Relaxed structures from a DFT study of an adlayer of atomic H on Si-terminated TaSi2(10-12)

They can include metastable forms and reference structures, such as a clean host or a free molecule. Learned potentials proposed many of the starting structures, and made any amorphous part.

A slab (H21Si60Ta27), relaxed in rev-vdW-DF2 with the first 45 atoms held:
108
Lattice="14.3049 0 0 -4.6427 10.6756 0 0 0 22.5" pbc="T T F"
Si 10.787 1.638 6
Si 6.519 2.264 6.038
Si -0.298 5.197 6
Si 9.74 5.822 6.038
Si 2.923 8.755 6
Si -1.344 9.381 6.038
Si 13.721 0.529 6.488
Si 2.636 4.087 6.488
Si 5.857 7.646 6.488
Ta 8.317 0.564 6.88
Si 4.068 1.101 6.86
Ta 11.538 4.123 6.88
Si 7.289 4.66 6.86
Ta 0.454 7.681 6.88
Si 10.509 8.218 6.86
Ta 0.257 3.004 7.31
Ta 3.478 6.563 7.31
Ta 6.698 10.121 7.31
Ta 1.67 0.107 7.74
Ta 4.891 3.665 7.74
Ta 8.112 7.224 7.74
Si 9.069 3.049 7.759
Si -2.015 6.607 7.759
Si 1.205 10.166 7.759
Si 12.182 1.921 8.132
Si 1.098 5.48 8.132
Si 4.319 9.038 8.132
Si 6.761 2.045 8.581
Si 2.493 2.671 8.62
Si 9.981 5.604 8.581
Si 5.714 6.229 8.62
Si -1.103 9.162 8.581
Si 8.935 9.788 8.62
Si 9.695 0.936 9.069
Si -1.389 4.494 9.069
Si 1.831 8.053 9.069
Si 0.042 1.508 9.442
Si 3.263 5.067 9.442
Si 6.483 8.625 9.442
Ta 4.291 0.971 9.461
Ta 7.512 4.53 9.461
Ta 10.733 8.088 9.461
Ta 10.536 3.411 9.891
Ta -0.548 6.97 9.891
Ta 2.672 10.528 9.891
Ta 11.948 0.503 10.302
Si 5.045 3.487 10.326
Ta 0.875 4.067 10.31
Si 8.255 6.995 10.33
Ta 4.084 7.638 10.296
Si -2.815 10.612 10.321
Si 8.189 2.288 10.707
Si 11.403 5.835 10.663
Si 0.318 9.405 10.675
Si 12.777 3.064 11.151
Si 1.707 6.634 11.154
Si 9.21 9.613 11.215
Si 4.932 10.165 11.154
Si 5.923 6.049 11.317
Si 2.712 2.497 11.477
Si 8.953 4.886 11.618
Si 5.674 1.364 11.675
Si -2.2 8.465 11.657
Ta 0.258 1.421 12.048
Ta 3.486 5.005 12.047
Ta 6.795 8.516 12.018
Si 10.354 1.907 12.086
Si -0.706 5.43 12.091
Si 2.552 8.974 12.095
Ta 3.395 0.147 12.432
Ta 6.628 3.754 12.379
Ta 9.715 7.347 12.503
Ta 11.203 4.412 12.837
Si 12.089 0.418 12.929
Ta 7.942 0.845 12.875
Si 4.349 7.503 12.938
Ta 0.07 7.961 12.869
Si 1.01 3.932 12.959
H 8.279 8.415 13.309
Si 4.338 3.002 13.44
Si 7.287 6.139 13.426
Si -3.72 10.014 13.408
Si -2.279 6.739 13.488
Si 1.007 10.29 13.489
H 0.759 1.094 13.774
Si 13.035 2.78 13.803
H 3.843 4.638 13.811
Si 1.807 6.183 13.789
Si 5.184 9.855 13.771
H 8.877 6.349 13.929
H -2.15 10.18 13.978
H 4.306 0.504 14.086
Si 8.467 3.242 14.106
H 5.913 3.532 14.086
H 10.679 7.574 14.152
H 9.995 3.798 14.252
H 6.716 0.398 14.449
H 8.853 1.603 14.369
H 11.828 5.348 14.44
H -1.191 7.516 14.419
H 0.875 8.849 14.404
H 3.903 2.646 14.825
H 6.738 6.496 14.779
H -4.206 9.798 14.809
H 2.15 5.975 15.244
H 5.513 9.568 15.217
H -0.959 2.484 15.252
H 8.268 3.492 15.577

A slab (H21Si60Ta27), relaxed in rev-vdW-DF2 with the first 45 atoms held:
108
Lattice="14.3049 0 0 -4.6427 10.6756 0 0 0 22.5" pbc="T T F"
Si 10.787 1.638 6
Si 6.519 2.264 6.038
Si -0.298 5.197 6
Si 9.74 5.822 6.038
Si 2.923 8.755 6
Si -1.344 9.381 6.038
Si 13.721 0.529 6.488
Si 2.636 4.087 6.488
Si 5.857 7.646 6.488
Ta 8.317 0.564 6.88
Si 4.068 1.101 6.86
Ta 11.538 4.123 6.88
Si 7.289 4.66 6.86
Ta 0.454 7.681 6.88
Si 10.509 8.218 6.86
Ta 0.257 3.004 7.31
Ta 3.478 6.563 7.31
Ta 6.698 10.121 7.31
Ta 1.67 0.107 7.74
Ta 4.891 3.665 7.74
Ta 8.112 7.224 7.74
Si 9.069 3.049 7.759
Si -2.015 6.607 7.759
Si 1.205 10.166 7.759
Si 12.182 1.921 8.132
Si 1.098 5.48 8.132
Si 4.319 9.038 8.132
Si 6.761 2.045 8.581
Si 2.493 2.671 8.62
Si 9.981 5.604 8.581
Si 5.714 6.229 8.62
Si -1.103 9.162 8.581
Si 8.935 9.788 8.62
Si 9.695 0.936 9.069
Si -1.389 4.494 9.069
Si 1.831 8.053 9.069
Si 0.042 1.508 9.442
Si 3.263 5.067 9.442
Si 6.483 8.625 9.442
Ta 4.291 0.971 9.461
Ta 7.512 4.53 9.461
Ta 10.733 8.088 9.461
Ta 10.536 3.411 9.891
Ta -0.548 6.97 9.891
Ta 2.672 10.528 9.891
Ta 11.954 0.518 10.303
Si 5.032 3.481 10.323
Ta 0.869 4.069 10.305
Si 8.249 7.015 10.318
Ta 4.078 7.637 10.346
Si -2.814 10.616 10.323
Si 8.173 2.278 10.676
Si 11.408 5.838 10.664
Si 0.314 9.407 10.682
Si 12.775 3.063 11.144
Si 5.955 6.024 11.237
Si 1.698 6.638 11.175
Si 9.201 9.611 11.21
Si 4.934 10.166 11.155
Si 2.713 2.5 11.462
Si 8.955 4.924 11.606
Si 5.669 1.366 11.703
Si -2.206 8.475 11.657
Ta 3.497 5.019 12.037
Ta 6.782 8.504 12.017
Ta 0.254 1.427 12.055
Si 10.362 1.912 12.074
Si -0.711 5.432 12.063
Si 2.539 8.995 12.055
Ta 3.392 0.153 12.44
Ta 6.613 3.763 12.364
Ta 9.684 7.356 12.517
Si 12.12 0.476 12.938
Ta 7.973 0.843 12.883
Si 0.996 3.893 12.947
Ta 11.185 4.404 12.857
Ta 0.055 7.948 12.868
Si 4.467 7.456 12.989
H 8.24 8.41 13.343
Si 4.325 3.01 13.436
Si 7.215 6.16 13.433
Si -3.72 10.019 13.401
Si 8.799 3.24 13.528
Si -2.295 6.771 13.478
Si 1 10.274 13.498
H 0.769 1.097 13.776
Si 13.034 2.796 13.816
H 3.893 4.72 13.8
Si 1.693 6.063 13.793
Si 5.391 10.043 13.783
H 8.832 6.347 13.909
H -2.151 10.184 13.985
H 4.312 0.502 14.099
H 5.895 3.488 14.08
H 10.665 7.558 14.173
H 3.824 7.836 14.316
H 6.735 0.33 14.449
H 8.805 1.729 14.383
H 9.916 3.963 14.433
H 11.88 5.357 14.404
H -1.199 7.505 14.426
H 0.883 8.821 14.399
H 3.855 2.67 14.813
H 6.734 6.421 14.835
H -4.209 9.789 14.799
H 2.084 5.911 15.246
H 5.634 9.651 15.224
H -0.938 2.513 15.263

A slab (H21Si60Ta27), relaxed in rev-vdW-DF2 with the first 45 atoms held:
108
Lattice="14.3049 0 0 -4.6427 10.6756 0 0 0 22.5" pbc="T T F"
Si 10.787 1.638 6
Si 6.519 2.264 6.038
Si -0.298 5.197 6
Si 9.74 5.822 6.038
Si 2.923 8.755 6
Si -1.344 9.381 6.038
Si 13.721 0.529 6.488
Si 2.636 4.087 6.488
Si 5.857 7.646 6.488
Ta 8.317 0.564 6.88
Si 4.068 1.101 6.86
Ta 11.538 4.123 6.88
Si 7.289 4.66 6.86
Ta 0.454 7.681 6.88
Si 10.509 8.218 6.86
Ta 0.257 3.004 7.31
Ta 3.478 6.563 7.31
Ta 6.698 10.121 7.31
Ta 1.67 0.107 7.74
Ta 4.891 3.665 7.74
Ta 8.112 7.224 7.74
Si 9.069 3.049 7.759
Si -2.015 6.607 7.759
Si 1.205 10.166 7.759
Si 12.182 1.921 8.132
Si 1.098 5.48 8.132
Si 4.319 9.038 8.132
Si 6.761 2.045 8.581
Si 2.493 2.671 8.62
Si 9.981 5.604 8.581
Si 5.714 6.229 8.62
Si -1.103 9.162 8.581
Si 8.935 9.788 8.62
Si 9.695 0.936 9.069
Si -1.389 4.494 9.069
Si 1.831 8.053 9.069
Si 0.042 1.508 9.442
Si 3.263 5.067 9.442
Si 6.483 8.625 9.442
Ta 4.291 0.971 9.461
Ta 7.512 4.53 9.461
Ta 10.733 8.088 9.461
Ta 10.536 3.411 9.891
Ta -0.548 6.97 9.891
Ta 2.672 10.528 9.891
Ta 11.954 0.515 10.312
Si 5.032 3.468 10.317
Ta 0.862 4.076 10.302
Si 8.268 7 10.31
Si -2.816 10.616 10.319
Ta 4.076 7.628 10.368
Si 8.166 2.29 10.681
Si 11.4 5.839 10.665
Si 0.307 9.409 10.686
Si 12.776 3.067 11.136
Si 5.983 6.002 11.179
Si 1.697 6.639 11.198
Si 9.195 9.604 11.209
Si 4.932 10.175 11.197
Si 2.714 2.499 11.391
Si 8.93 4.889 11.64
Si 5.661 1.365 11.694
Si -2.221 8.485 11.663
Ta 3.532 5.013 11.989
Si -0.718 5.432 12.047
Ta 6.777 8.485 12.007
Si 2.501 9.004 12.026
Ta 0.26 1.437 12.053
Si 10.338 1.911 12.08
Ta 6.575 3.749 12.386
Ta 3.384 0.182 12.45
Ta 9.68 7.343 12.511
Ta 7.943 0.808 12.838
Si 12.164 0.588 12.944
Si 1.026 3.883 12.933
Ta 11.194 4.415 12.855
Ta 0.029 7.942 12.867
Si 4.492 7.518 12.989
H 8.209 8.407 13.332
Si 4.287 2.945 13.398
H 4.439 5.881 13.442
Si 7.231 6.154 13.429
Si -3.712 10.03 13.392
Si 8.812 3.193 13.525
Si -2.298 6.777 13.47
Si 0.993 10.27 13.491
H 0.778 1.105 13.773
Si -1.23 2.87 13.829
Si 1.624 6.032 13.778
H 8.833 6.349 13.919
Si 5.687 10.014 13.857
H -2.148 10.215 13.999
H 4.312 0.527 14.095
H 5.85 3.436 14.095
H 10.653 7.558 14.166
H 8.967 0.158 14.309
H 3.801 7.907 14.282
H 6.703 0.382 14.434
H 9.93 3.998 14.393
H 11.892 5.362 14.397
H -1.205 7.509 14.428
H 0.881 8.819 14.385
H 3.761 2.756 14.79
H 6.743 6.427 14.828
H -4.209 9.786 14.784
H 2.197 5.938 15.174
H -0.877 2.577 15.269
H 5.891 9.66 15.304

A slab (H21Si60Ta27), relaxed in rev-vdW-DF2 with the first 45 atoms held:
108
Lattice="14.3049 0 0 -4.6427 10.6756 0 0 0 22.5" pbc="T T F"
Si 10.787 1.638 6
Si 6.519 2.264 6.038
Si -0.298 5.197 6
Si 9.74 5.822 6.038
Si 2.923 8.755 6
Si -1.344 9.381 6.038
Si 13.721 0.529 6.488
Si 2.636 4.087 6.488
Si 5.857 7.646 6.488
Ta 8.317 0.564 6.88
Si 4.068 1.101 6.86
Ta 11.538 4.123 6.88
Si 7.289 4.66 6.86
Ta 0.454 7.681 6.88
Si 10.509 8.218 6.86
Ta 0.257 3.004 7.31
Ta 3.478 6.563 7.31
Ta 6.698 10.121 7.31
Ta 1.67 0.107 7.74
Ta 4.891 3.665 7.74
Ta 8.112 7.224 7.74
Si 9.069 3.049 7.759
Si -2.015 6.607 7.759
Si 1.205 10.166 7.759
Si 12.182 1.921 8.132
Si 1.098 5.48 8.132
Si 4.319 9.038 8.132
Si 6.761 2.045 8.581
Si 2.493 2.671 8.62
Si 9.981 5.604 8.581
Si 5.714 6.229 8.62
Si -1.103 9.162 8.581
Si 8.935 9.788 8.62
Si 9.695 0.936 9.069
Si -1.389 4.494 9.069
Si 1.831 8.053 9.069
Si 0.042 1.508 9.442
Si 3.263 5.067 9.442
Si 6.483 8.625 9.442
Ta 4.291 0.971 9.461
Ta 7.512 4.53 9.461
Ta 10.733 8.088 9.461
Ta 10.536 3.411 9.891
Ta -0.548 6.97 9.891
Ta 2.672 10.528 9.891
Ta 11.941 0.527 10.291
Si 5.037 3.481 10.331
Ta 0.872 4.056 10.314
Si 8.261 6.987 10.347
Ta 4.076 7.636 10.345
Si -2.812 10.607 10.303
Si 8.171 2.291 10.704
Si 11.404 5.836 10.664
Si 0.326 9.407 10.681
Si 12.781 3.057 11.145
Si 9.16 9.593 11.141
Si 4.928 10.171 11.142
Si 5.95 6.018 11.248
Si 1.699 6.633 11.183
Si 2.701 2.488 11.501
Si 8.936 4.896 11.64
Si -2.155 8.436 11.62
Si 5.67 1.362 11.683
Ta 3.496 5.009 12.034
Ta 6.758 8.514 12.01
Ta 0.233 1.377 12.083
Si 10.32 1.936 12.059
Si -0.696 5.405 12.09
Si 2.536 8.992 12.058
Ta 3.391 0.13 12.438
Ta 6.624 3.753 12.385
Ta 9.704 7.436 12.586
Ta 11.191 4.42 12.84
Si 12.034 0.462 12.898
Ta 7.953 0.845 12.873
Ta 0.065 7.94 12.875
Si 1.002 3.827 12.971
Si 4.451 7.448 12.986
Si -3.628 9.847 13.154
Si 4.338 3.034 13.45
Si 7.235 6.179 13.433
H 8.215 8.461 13.354
Si -2.251 6.721 13.491
Si 1.006 10.272 13.497
H 0.384 0.533 13.84
Si 12.908 2.699 13.805
H 3.889 4.74 13.804
Si 1.648 6.001 13.792
Si 5.302 9.986 13.771
H 8.832 6.414 13.966
H -2.205 10.107 13.987
H 4.306 0.529 14.085
Si 8.467 3.251 14.103
H 5.922 3.545 14.099
H 10.74 7.568 14.197
H 10 3.804 14.257
H 3.795 7.794 14.316
H 8.851 1.611 14.372
H 11.821 5.334 14.442
H -1.162 7.476 14.436
H 0.906 8.815 14.397
H 6.723 0.357 14.452
H 3.887 2.685 14.83
H 6.719 6.421 14.826
H 13.237 2.389 15.248
H 2.039 5.865 15.246
H 5.573 9.623 15.214
H 8.273 3.502 15.575

A slab (H24Si60Ta27), relaxed in rev-vdW-DF2 with the first 45 atoms held:
111
Lattice="14.3049 0 0 -4.6427 10.6756 0 0 0 22.5" pbc="T T F"
Si 10.787 1.638 6
Si 6.519 2.264 6.038
Si -0.298 5.197 6
Si 9.74 5.822 6.038
Si 2.923 8.755 6
Si -1.344 9.381 6.038
Si 13.721 0.529 6.488
Si 2.636 4.087 6.488
Si 5.857 7.646 6.488
Ta 8.317 0.564 6.88
Si 4.068 1.101 6.86
Ta 11.538 4.123 6.88
Si 7.289 4.66 6.86
Ta 0.454 7.681 6.88
Si 10.509 8.218 6.86
Ta 0.257 3.004 7.31
Ta 3.478 6.563 7.31
Ta 6.698 10.121 7.31
Ta 1.67 0.107 7.74
Ta 4.891 3.665 7.74
Ta 8.112 7.224 7.74
Si 9.069 3.049 7.759
Si -2.015 6.607 7.759
Si 1.205 10.166 7.759
Si 12.182 1.921 8.132
Si 1.098 5.48 8.132
Si 4.319 9.038 8.132
Si 6.761 2.045 8.581
Si 2.493 2.671 8.62
Si 9.981 5.604 8.581
Si 5.714 6.229 8.62
Si -1.103 9.162 8.581
Si 8.935 9.788 8.62
Si 9.695 0.936 9.069
Si -1.389 4.494 9.069
Si 1.831 8.053 9.069
Si 0.042 1.508 9.442
Si 3.263 5.067 9.442
Si 6.483 8.625 9.442
Ta 4.291 0.971 9.461
Ta 7.512 4.53 9.461
Ta 10.733 8.088 9.461
Ta 10.536 3.411 9.891
Ta -0.548 6.97 9.891
Ta 2.672 10.528 9.891
Ta 11.959 0.534 10.312
Si 5.016 3.44 10.326
Ta 0.842 4.065 10.258
Si 8.238 7.018 10.309
Ta 4.082 7.648 10.341
Si -2.802 10.582 10.32
Si 8.174 2.278 10.667
Si 11.395 5.841 10.673
Si 0.277 9.431 10.707
Si 4.95 10.203 11.144
Si 2.708 2.452 11.205
Si 12.766 3.086 11.152
Si 5.923 6.053 11.175
Si 1.767 6.592 11.225
Si 9.202 9.628 11.179
Si 5.684 1.342 11.727
Si 8.903 4.933 11.685
Si -2.176 8.483 11.656
Ta 0.288 1.433 11.951
Ta 6.81 8.525 12.036
Si 2.385 8.998 11.981
Si 10.357 1.852 12.108
Ta 3.487 4.813 12.127
Si -0.723 5.44 12.081
Ta 6.532 3.859 12.392
Ta 9.785 7.402 12.371
Ta 3.29 0.231 12.489
Ta 7.953 0.751 12.849
Si 0.974 3.847 12.843
Ta 0.04 7.934 12.849
Si 12.293 0.625 12.913
Ta 11.146 4.399 12.865
Si 4.436 8.811 13.193
H 5.168 4.79 13.337
Si 7.482 6.253 13.319
H 8.385 8.259 13.3
Si -3.719 9.971 13.336
Si 4.311 2.544 13.481
Si 8.763 3.153 13.462
Si -2.322 6.776 13.479
H 6.364 7.521 13.558
H 7.181 9.924 13.576
H 3.272 3.766 13.747
Si 13.062 2.829 13.82
H 3.019 1.457 13.868
Si 1.663 6.118 13.886
H -2.096 10.096 14.008
Si 0.566 10.272 14.124
H 4.252 10.28 14.083
H 7.312 3.767 14.154
H 10.566 7.448 14.164
H 6.729 0.181 14.265
H 8.539 1.776 14.397
H 9.848 3.894 14.418
H 11.897 5.329 14.384
H -1.226 7.509 14.424
H 0.904 8.65 14.396
Si 3.637 7.218 14.734
H -4.25 9.91 14.743
H 7.607 6.175 14.814
H 4.816 2.524 14.899
H 1.287 5.42 15.186
H 4.761 6.365 15.241
H -0.871 2.521 15.251
H 0.363 10.544 15.59
H 3.024 7.89 15.936

A slab (H24Si60Ta27), relaxed in rev-vdW-DF2 with the first 45 atoms held:
111
Lattice="14.3049 0 0 -4.6427 10.6756 0 0 0 22.5" pbc="T T F"
Si 10.787 1.638 6
Si 6.519 2.264 6.038
Si -0.298 5.197 6
Si 9.74 5.822 6.038
Si 2.923 8.755 6
Si -1.344 9.381 6.038
Si 13.721 0.529 6.488
Si 2.636 4.087 6.488
Si 5.857 7.646 6.488
Ta 8.317 0.564 6.88
Si 4.068 1.101 6.86
Ta 11.538 4.123 6.88
Si 7.289 4.66 6.86
Ta 0.454 7.681 6.88
Si 10.509 8.218 6.86
Ta 0.257 3.004 7.31
Ta 3.478 6.563 7.31
Ta 6.698 10.121 7.31
Ta 1.67 0.107 7.74
Ta 4.891 3.665 7.74
Ta 8.112 7.224 7.74
Si 9.069 3.049 7.759
Si -2.015 6.607 7.759
Si 1.205 10.166 7.759
Si 12.182 1.921 8.132
Si 1.098 5.48 8.132
Si 4.319 9.038 8.132
Si 6.761 2.045 8.581
Si 2.493 2.671 8.62
Si 9.981 5.604 8.581
Si 5.714 6.229 8.62
Si -1.103 9.162 8.581
Si 8.935 9.788 8.62
Si 9.695 0.936 9.069
Si -1.389 4.494 9.069
Si 1.831 8.053 9.069
Si 0.042 1.508 9.442
Si 3.263 5.067 9.442
Si 6.483 8.625 9.442
Ta 4.291 0.971 9.461
Ta 7.512 4.53 9.461
Ta 10.733 8.088 9.461
Ta 10.536 3.411 9.891
Ta -0.548 6.97 9.891
Ta 2.672 10.528 9.891
Ta 11.955 0.522 10.309
Si 5.046 3.481 10.34
Ta 0.865 4.071 10.295
Si 8.252 6.993 10.326
Si -2.81 10.604 10.322
Ta 4.088 7.634 10.363
Si 8.18 2.301 10.717
Si 11.4 5.841 10.658
Si 0.317 9.409 10.679
Si 12.784 3.074 11.138
Si 1.676 6.623 11.133
Si 9.224 9.615 11.188
Si 4.924 10.168 11.189
Si 2.704 2.46 11.333
Si 5.943 6.058 11.295
Si 5.728 1.345 11.633
Si 8.924 4.887 11.676
Si -2.199 8.473 11.652
Ta 0.264 1.425 12.039
Ta 3.447 4.954 12.017
Ta 6.842 8.581 12
Si 10.35 1.937 12.061
Si -0.721 5.442 12.068
Si 2.547 8.998 12.12
Ta 3.42 0.189 12.432
Ta 6.593 3.764 12.435
Ta 9.73 7.359 12.503
Ta 11.203 4.414 12.842
Si 12.164 0.547 12.922
Ta 7.994 0.85 12.899
Si 1.029 3.941 12.919
Ta 0.05 7.966 12.865
Si 3.878 7.245 13.11
H 8.304 8.451 13.31
Si 4.133 2.853 13.398
Si 7.269 6.327 13.438
Si -3.713 10.023 13.408
Si -2.275 6.751 13.479
Si 1.026 10.304 13.498
H 5.885 8.635 13.609
H 0.867 1.138 13.738
H 4.102 4.696 13.698
Si -1.175 2.897 13.808
Si 1.719 6.163 13.818
H 8.868 6.375 13.938
Si 5.52 10.255 13.882
H 5.732 3.01 13.96
Si 8.671 3.243 13.983
H 6.763 4.768 13.973
H -2.137 10.182 13.96
H 4.321 0.553 14.082
H 10.684 7.616 14.141
H 10.23 3.756 14.33
H 8.844 1.617 14.428
H 11.84 5.368 14.428
H -1.194 7.529 14.419
H 0.857 8.874 14.405
H 6.735 0.4 14.459
H 4.495 7.479 14.456
H 3.617 2.733 14.801
H 6.792 6.706 14.811
H -4.186 9.85 14.82
H -0.857 2.586 15.252
H 2.032 5.87 15.268
H 5.8 10.002 15.347
H 8.396 3.642 15.411

A slab (H24Si60Ta27), relaxed in rev-vdW-DF2 with the first 45 atoms held:
111
Lattice="14.3049 0 0 -4.6427 10.6756 0 0 0 22.5" pbc="T T F"
Si 10.787 1.638 6
Si 6.519 2.264 6.038
Si -0.298 5.197 6
Si 9.74 5.822 6.038
Si 2.923 8.755 6
Si -1.344 9.381 6.038
Si 13.721 0.529 6.488
Si 2.636 4.087 6.488
Si 5.857 7.646 6.488
Ta 8.317 0.564 6.88
Si 4.068 1.101 6.86
Ta 11.538 4.123 6.88
Si 7.289 4.66 6.86
Ta 0.454 7.681 6.88
Si 10.509 8.218 6.86
Ta 0.257 3.004 7.31
Ta 3.478 6.563 7.31
Ta 6.698 10.121 7.31
Ta 1.67 0.107 7.74
Ta 4.891 3.665 7.74
Ta 8.112 7.224 7.74
Si 9.069 3.049 7.759
Si -2.015 6.607 7.759
Si 1.205 10.166 7.759
Si 12.182 1.921 8.132
Si 1.098 5.48 8.132
Si 4.319 9.038 8.132
Si 6.761 2.045 8.581
Si 2.493 2.671 8.62
Si 9.981 5.604 8.581
Si 5.714 6.229 8.62
Si -1.103 9.162 8.581
Si 8.935 9.788 8.62
Si 9.695 0.936 9.069
Si -1.389 4.494 9.069
Si 1.831 8.053 9.069
Si 0.042 1.508 9.442
Si 3.263 5.067 9.442
Si 6.483 8.625 9.442
Ta 4.291 0.971 9.461
Ta 7.512 4.53 9.461
Ta 10.733 8.088 9.461
Ta 10.536 3.411 9.891
Ta -0.548 6.97 9.891
Ta 2.672 10.528 9.891
Ta 11.959 0.523 10.3
Si 5.011 3.444 10.323
Ta 0.836 4.064 10.27
Si 8.244 7.02 10.301
Ta 4.082 7.637 10.343
Si -2.799 10.588 10.317
Si 8.169 2.269 10.673
Si 11.41 5.838 10.671
Si 0.274 9.429 10.708
Si 4.949 10.186 11.149
Si 2.71 2.464 11.205
Si 12.749 3.076 11.173
Si 5.946 6.061 11.186
Si 1.744 6.599 11.224
Si 9.221 9.63 11.167
Si 5.688 1.343 11.726
Si 8.947 4.929 11.665
Si -2.181 8.495 11.652
Ta 0.29 1.434 11.941
Ta 6.844 8.525 12.035
Si 2.381 8.994 11.975
Si 10.361 1.831 12.126
Si -0.732 5.447 12.079
Ta 3.509 4.861 12.172
Ta 6.593 3.823 12.332
Ta 9.781 7.402 12.365
Ta 3.288 0.251 12.488
Si 12.281 0.606 12.899
Ta 7.951 0.733 12.857
Si 1.028 3.929 12.853
Ta 11.149 4.379 12.937
Ta 0.015 7.939 12.855
Si 4.434 8.726 13.163
H 5.19 4.827 13.251
Si 7.509 6.244 13.307
H 8.422 8.318 13.286
Si -3.707 9.99 13.332
Si 4.325 2.584 13.447
Si 8.754 3.145 13.465
Si -2.328 6.797 13.47
H 6.417 7.547 13.576
H 7.169 9.92 13.581
Si -1.028 2.86 13.792
H 3.373 3.869 13.824
H 3.038 1.491 13.867
Si 1.53 6.159 14.022
H -2.085 10.11 14.008
H 7.291 3.773 14.126
Si 3.821 6.657 14.12
H 4.22 10.169 14.082
Si 0.557 10.291 14.127
H 10.534 7.433 14.157
H 6.725 0.186 14.274
H 11.731 3.276 14.311
H 8.551 1.776 14.411
H 9.759 4.019 14.405
H 11.818 5.429 14.423
H -1.248 7.548 14.424
H 0.899 8.677 14.387
H -4.236 9.902 14.738
H 4.884 2.531 14.845
H 7.566 6.136 14.804
H -0.724 2.632 15.248
H 1.245 5.442 15.329
H 4.449 6.339 15.448
H 0.352 10.556 15.594

A slab (H24Si60Ta27), relaxed in rev-vdW-DF2 with the first 45 atoms held:
111
Lattice="14.3049 0 0 -4.6427 10.6756 0 0 0 22.5" pbc="T T F"
Si 10.787 1.638 6
Si 6.519 2.264 6.038
Si -0.298 5.197 6
Si 9.74 5.822 6.038
Si 2.923 8.755 6
Si -1.344 9.381 6.038
Si 13.721 0.529 6.488
Si 2.636 4.087 6.488
Si 5.857 7.646 6.488
Ta 8.317 0.564 6.88
Si 4.068 1.101 6.86
Ta 11.538 4.123 6.88
Si 7.289 4.66 6.86
Ta 0.454 7.681 6.88
Si 10.509 8.218 6.86
Ta 0.257 3.004 7.31
Ta 3.478 6.563 7.31
Ta 6.698 10.121 7.31
Ta 1.67 0.107 7.74
Ta 4.891 3.665 7.74
Ta 8.112 7.224 7.74
Si 9.069 3.049 7.759
Si -2.015 6.607 7.759
Si 1.205 10.166 7.759
Si 12.182 1.921 8.132
Si 1.098 5.48 8.132
Si 4.319 9.038 8.132
Si 6.761 2.045 8.581
Si 2.493 2.671 8.62
Si 9.981 5.604 8.581
Si 5.714 6.229 8.62
Si -1.103 9.162 8.581
Si 8.935 9.788 8.62
Si 9.695 0.936 9.069
Si -1.389 4.494 9.069
Si 1.831 8.053 9.069
Si 0.042 1.508 9.442
Si 3.263 5.067 9.442
Si 6.483 8.625 9.442
Ta 4.291 0.971 9.461
Ta 7.512 4.53 9.461
Ta 10.733 8.088 9.461
Ta 10.536 3.411 9.891
Ta -0.548 6.97 9.891
Ta 2.672 10.528 9.891
Ta 11.955 0.511 10.299
Si 5.032 3.476 10.327
Ta 0.844 4.073 10.295
Si 8.253 7.027 10.305
Si -2.801 10.612 10.31
Ta 4.085 7.618 10.395
Si 8.168 2.285 10.691
Si 11.415 5.834 10.666
Si 0.309 9.414 10.682
Si 1.671 6.621 11.139
Si 12.766 3.074 11.176
Si 5.985 6.063 11.237
Si 9.234 9.616 11.177
Si 4.921 10.152 11.197
Si 2.704 2.476 11.286
Si 5.719 1.36 11.646
Si 8.945 4.931 11.61
Si -2.229 8.501 11.662
Ta 0.26 1.429 12.047
Ta 3.505 4.974 11.999
Ta 6.866 8.6 12.003
Si 10.391 1.891 12.051
Si -0.728 5.438 12.062
Si 2.526 9.006 12.082
Ta 3.41 0.223 12.442
Ta 6.583 3.777 12.436
Ta 9.708 7.361 12.508
Si 12.185 0.487 12.924
Ta 7.996 0.822 12.91
Si 1.107 4.018 12.893
Ta 11.162 4.406 12.931
Ta 0.014 7.972 12.858
Si 3.831 7.231 13.2
H 8.326 8.5 13.313
Si 4.147 2.833 13.372
H 4.534 5.592 13.434
Si 7.268 6.323 13.42
Si -3.686 10.052 13.398
Si 8.844 3.194 13.453
Si -2.292 6.803 13.461
Si 1.013 10.3 13.492
H 5.885 8.646 13.604
H 0.792 1.226 13.777
Si -0.873 2.946 13.833
Si 1.725 6.271 13.848
Si 5.528 10.258 13.9
H 5.745 3.015 13.967
H 7.121 4.667 13.997
H 8.848 6.404 13.953
H -2.127 10.288 13.998
H 4.332 0.568 14.087
H 11.842 3.246 14.227
H 10.651 7.586 14.159
H 8.779 1.754 14.41
H 9.823 4.057 14.423
H 11.825 5.452 14.433
H -1.22 7.574 14.42
H 0.841 8.864 14.386
H 6.753 0.336 14.461
H 4.474 7.588 14.503
H 3.628 2.815 14.783
H 6.717 6.672 14.772
H -4.153 9.828 14.804
H -0.63 2.747 15.302
H 1.964 5.865 15.286
H 5.851 10.025 15.36
